Relaxed structures from a DFT study of the gas-phase ligand exchange CoCl2 + AlH3 → CoHCl + AlH2Cl

They can include metastable forms and fragments. Learned potentials proposed many of the starting structures.

A free molecule (2 Cl and 1 Co atoms, quartet), relaxed in ωB97X-D3(BJ):
3
pbc="F F F"
Co 0 0 0
Cl -1.32 -0.782 1.421
Cl 1.32 0.782 -1.421

A free molecule (1 Cl, 1 Co and 1 H atoms, quartet), relaxed in ωB97X-D3(BJ):
3
pbc="F F F"
Co -0.164 -0.077 -0.072
Cl 1.642 0.781 0.724
H -1.478 -0.705 -0.652

The products' complex (1 Al, 2 Cl, 1 Co and 3 H atoms, quartet), relaxed in ωB97X-D3(BJ):
7
pbc="F F F"
Co 0.617 1.532 -0.736
Cl 1.65 -0.331 0.183
Cl -1.492 0.792 -0.112
Al -0.45 -1.086 0.662
H 1.064 2.468 -1.896
H -0.609 -1.111 2.229
H -0.78 -2.264 -0.329

An intermediate (1 Al, 2 Cl, 1 Co and 3 H atoms, quartet), relaxed in ωB97X-D3(BJ):
7
pbc="F F F"
Co 0.47 0.898 1.062
Cl -0.637 1.531 -0.846
Cl 1.363 1.566 2.873
Al -0.416 -0.748 -0.932
H -1.828 -1.405 -0.698
H 0.415 -0.721 0.589
H 0.632 -1.121 -2.047
